Tetragonal Rb2Li2OBr2 from first principles

This crystal was derived from Rb2K2OBr2 (I4/mmm; itself a constructed crystal) by replacing K by Li.

How was it computed?
HSE06: hybrid DFT (VASP), gave the structure
r2SCAN: meta-GGA DFT (VASP), relaxed for itself
MACE-MPA-0: machine-learned potential, relaxed for itself

Computing times, on virtual CPUs of a shared Intel Xeon server
Method | k-points | One run
HSE06 (VASP) | 4×4×4 | 4.8 min on 16 CPUs
r2SCAN (VASP) | 5×5×5 | 2.6 min on 1 CPU
revTPSS (VASP) | 5×5×5 | 2.4 min on 2 CPUs
LC-ωPBE (VASP) | 3×3×3 | 2.3 min on 2 CPUs
MACE-MPA-0 | n/a | under 1 s on 1 CPU
One run is the wall time to compute the 7-atom cell from scratch, at fixed geometry with those k-points, plus any analysis of its bands, orbitals and charges, which differs between methods. Semilocal runs correct the energies, forces and stresses of HSE06 (VASP) for a coarse k-mesh, and a single run's time leaves them out.

A machine-learned potential finds that this structure, once disturbed, distorts and gains at least 112 meV per atom. The formation energy's elemental references include the Br2 molecule. The HSE06 k-mesh is coarse, which can put its gap about 0.05 eV off.

Where are the atoms?
The crystal is tetragonal (I4/mmm). Its primitive cell in extended XYZ format, in Å:
7
Lattice="0 -4.477 0 -4.477 0 0 2.2385 -2.2385 -8.593" pbc="T T T"
O 0 0 0
Li 0 -2.238 0
Li -2.238 0 0
Br -2.238 -2.238 -2.088
Br 0 -4.477 -6.505
Rb -2.238 -2.238 -5.892
Rb 0 -4.477 -2.701

What is known of its stability?
At 0 K, PBEsol in the program VASP finds it unstable, with imaginary vibration at the zone centre (down to 173i cm⁻¹).

What does the calculation predict?
Property | Method and value
Band gap (eV) | HSE06 gives 3.32, r2SCAN gives 2.47
Formation energy (eV/atom) | HSE06 gives −1.573, r2SCAN gives −1.723, MACE-MPA-0 gives −1.567
Volume per atom (Å³) | HSE06 gives 24.60, r2SCAN gives 24.07, MACE-MPA-0 gives 25.33
Bulk modulus (GPa) | MACE-MPA-0 gives 17

In HSE06 the conduction edge is mainly Br s and Rb s. LC-ωPBE typically makes a semiconductor's gap 4.5 eV too wide. The hybrid LC-ωPBE in the program VASP disagrees on the band gap, giving 8.59 eV.